Relaxed structures: I4/mcm Mo2B(211) on P-6m2 WC(10-10)

2 cells of Mo2B(211) on 8 of WC(10-10), with [11-3] along [1-21-3]; the film is strained by +0.3% and −1.0% in the plane and +0.3% along its normal. The learned potential PET-MAD placed the film on the substrate, for up to three pairs of terminations. DFT then relaxed up to 6 Å on each side of the interface, with the rest of the substrate held and the rest of the film rigid, and the same atoms of each slab alone.

The interface (24 B, 40 C, 48 Mo and 40 W atoms), relaxed in r2SCAN+rVV10:
152
Lattice="-5.6658 5.8098 0 -8.4986 -2.9049 0 0 0 38.4" pbc="T T F"
W -8.501 0 7.239
W -5.668 0 7.239
W -2.835 0 7.239
W -0.002 0 7.239
W -11.334 2.904 7.239
W -8.501 2.905 7.239
W -5.668 2.904 7.239
W -2.835 2.904 7.239
C -7.086 -1.453 7.966
C -4.253 -1.453 7.966
C -9.918 1.452 7.966
C -7.086 1.452 7.966
C -4.253 1.452 7.966
C -1.42 1.452 7.966
C -7.086 4.357 7.966
C -4.253 4.357 7.966
W -8.5 -1.452 9.67
W -5.667 -1.452 9.67
W -11.333 1.452 9.67
W -8.5 1.452 9.67
W -5.667 1.452 9.67
W -2.834 1.452 9.67
W -8.5 4.357 9.67
W -5.667 4.357 9.67
C -9.92 0 10.526
C -7.087 0 10.526
C -4.254 0 10.526
C -1.421 0 10.526
C -12.753 2.905 10.526
C -9.92 2.905 10.526
C -7.087 2.905 10.526
C -4.254 2.905 10.526
W -8.499 0 12.2
W -5.666 0 12.2
W -2.833 0 12.2
W 0 0 12.2
W -11.332 2.905 12.2
W -8.499 2.905 12.2
W -5.666 2.905 12.2
W -2.833 2.905 12.2
C -7.082 -1.453 13.039
C -4.249 -1.453 13.039
C -9.915 1.452 13.039
C -7.082 1.452 13.039
C -4.249 1.452 13.039
C -1.416 1.452 13.039
C -7.082 4.357 13.039
C -4.249 4.357 13.039
W -8.501 -1.457 14.732
W -5.674 -1.452 14.708
W -11.334 1.453 14.714
W -8.497 1.452 14.711
W -5.671 1.453 14.715
W -2.834 1.456 14.711
W -8.498 4.363 14.705
W -5.667 4.362 14.726
C -4.265 -0.008 15.51
C -9.91 2.905 15.509
C -4.252 2.909 15.539
C -9.922 -0.006 15.565
C -7.088 0.006 15.577
C -1.408 0.006 15.578
C -12.761 2.907 15.579
C -7.079 2.912 15.555
W -5.66 -0.001 17.227
W -2.855 -0.016 17.203
W -11.315 2.888 17.2
W -8.516 2.917 17.187
W -5.676 2.914 17.241
W -2.835 2.889 17.217
W -8.504 -2.877 17.278
W -8.506 0.009 17.265
C -9.925 1.439 17.907
C -4.269 1.417 17.858
C -9.909 4.33 17.909
C -12.733 1.452 18.06
C -7.146 1.517 18.053
C -7.087 4.369 18.066
C -6.995 -1.437 18.2
C -1.468 1.481 18.183
B -4.568 3.571 19.425
B -6.167 -0.754 19.485
Mo -1.887 -0.06 19.745
Mo -8.931 1.461 19.703
Mo -4.935 1.189 19.789
Mo -12.066 2.661 19.834
Mo -6.879 3.062 19.84
Mo -8.362 -1.323 19.892
Mo -9.671 4.156 19.962
Mo -10.957 -0.289 20.251
B -7.041 0.523 20.516
B -5.626 4.942 20.538
B -8.492 2.709 21.619
B -1.401 1.176 21.698
Mo -4.521 3.438 21.729
Mo -5.916 -0.908 21.777
Mo -8.72 0.207 22.143
Mo -3.594 0.592 22.064
Mo -10.646 2.083 22.053
Mo -7.299 4.552 22.162
Mo -6.374 1.697 22.464
Mo -13.439 3.149 22.478
B -9.515 4.063 22.539
B -10.96 -0.288 22.572
B -12.251 1.552 23.74
B -5.188 0.128 23.775
Mo -8.409 2.547 23.936
Mo -1.334 1.101 23.953
Mo -11.193 3.586 24.25
Mo -7.396 -0.29 24.345
Mo -4.118 2.142 24.256
Mo -5.974 4.079 24.333
Mo -3.123 -0.703 24.679
Mo -10.205 0.75 24.679
B -7.794 -2.582 24.856
B -6.377 1.776 24.856
B -9.024 -0.863 25.959
B -7.608 3.494 25.959
Mo -5.196 0.16 26.133
Mo -12.278 1.613 26.133
Mo -0.908 -0.243 26.485
Mo -7.99 1.209 26.485
Mo -2.804 1.636 26.519
Mo -9.887 3.088 26.519
Mo -6.991 -1.619 26.823
Mo -5.574 2.738 26.823
B -3.118 -0.731 26.979
B -10.2 0.721 26.979
B -4.512 1.235 28.238
B -11.594 2.688 28.238
Mo -9.034 -0.784 28.389
Mo -7.617 3.574 28.389
Mo -4.684 -1.166 28.708
Mo -3.268 3.191 28.708
Mo -6.733 0.679 28.763
Mo -5.317 5.037 28.763
Mo -2.397 0.371 28.939
Mo -9.479 1.823 28.939
B -6.919 -1.72 29.113
B -5.503 2.637 29.113
Mo -4.426 1.148 30.568
Mo -11.508 2.6 30.568
B -8.434 0.433 30.669
B -7.018 4.79 30.669
Mo -8.589 -2.014 30.761
Mo -7.173 2.344 30.761
Mo -10.6 -0.181 30.912
Mo -9.184 4.177 30.912
Mo -6.339 -0.538 30.993
Mo -4.922 3.819 30.993
B -2.332 0.392 31.183
B -9.414 1.845 31.183

The strained slab of I4/mcm Mo2B(211) alone (24 B and 48 Mo atoms), relaxed in r2SCAN+rVV10:
72
Lattice="-5.6658 5.8098 0 -8.4986 -2.9049 0 0 0 25.6" pbc="T T F"
B -6.342 -0.878 6.972
B -4.925 3.48 6.973
Mo -2.382 0.033 7.194
Mo -9.464 1.485 7.194
Mo -5.194 1.131 7.291
Mo -12.276 2.583 7.291
Mo -8.592 -1.426 7.415
B -7.37 0.495 7.422
Mo -7.175 2.931 7.415
B -5.954 4.853 7.422
Mo -2.873 2.708 7.597
Mo -9.955 4.16 7.597
B -1.798 1.196 9.058
B -8.88 2.649 9.058
Mo -6.353 -0.845 9.246
Mo -4.937 3.512 9.246
Mo -9.091 0.259 9.425
Mo -7.674 4.616 9.425
Mo -4.016 0.667 9.503
Mo -11.098 2.12 9.503
Mo -8.193 -2.635 9.802
Mo -6.777 1.722 9.802
B -2.833 2.655 9.949
B -9.915 4.108 9.949
B -5.6 0.198 11.207
B -12.682 1.65 11.207
Mo -1.728 1.124 11.344
Mo -8.81 2.577 11.344
Mo -7.818 -0.254 11.725
Mo -4.515 2.187 11.669
Mo -11.597 3.639 11.669
Mo -6.401 4.104 11.725
Mo -3.529 -0.677 12.075
Mo -10.611 0.776 12.075
B -8.2 -2.556 12.251
B -6.784 1.802 12.251
B -9.43 -0.837 13.355
B -8.014 3.52 13.355
Mo -5.602 0.186 13.529
Mo -12.684 1.639 13.529
Mo -1.314 -0.217 13.881
Mo -8.396 1.235 13.881
Mo -3.211 1.662 13.914
Mo -10.293 3.114 13.914
Mo -7.397 -1.593 14.218
Mo -5.981 2.764 14.218
B -3.524 -0.705 14.374
B -10.606 0.747 14.374
B -4.918 1.261 15.634
B -12 2.714 15.634
Mo -9.44 -0.757 15.784
Mo -8.023 3.6 15.784
Mo -5.091 -1.14 16.104
Mo -3.674 3.217 16.104
Mo -7.139 0.705 16.159
Mo -5.723 5.063 16.159
Mo -2.803 0.397 16.335
Mo -9.885 1.85 16.335
B -7.325 -1.694 16.508
B -5.909 2.663 16.508
Mo -4.832 1.174 17.963
Mo -11.914 2.626 17.963
B -8.84 0.459 18.064
B -7.424 4.816 18.064
Mo -8.995 -1.988 18.157
Mo -7.579 2.37 18.157
Mo -11.006 -0.155 18.308
Mo -9.59 4.203 18.308
Mo -6.745 -0.512 18.388
Mo -5.328 3.845 18.388
B -2.738 0.418 18.579
B -9.82 1.871 18.579
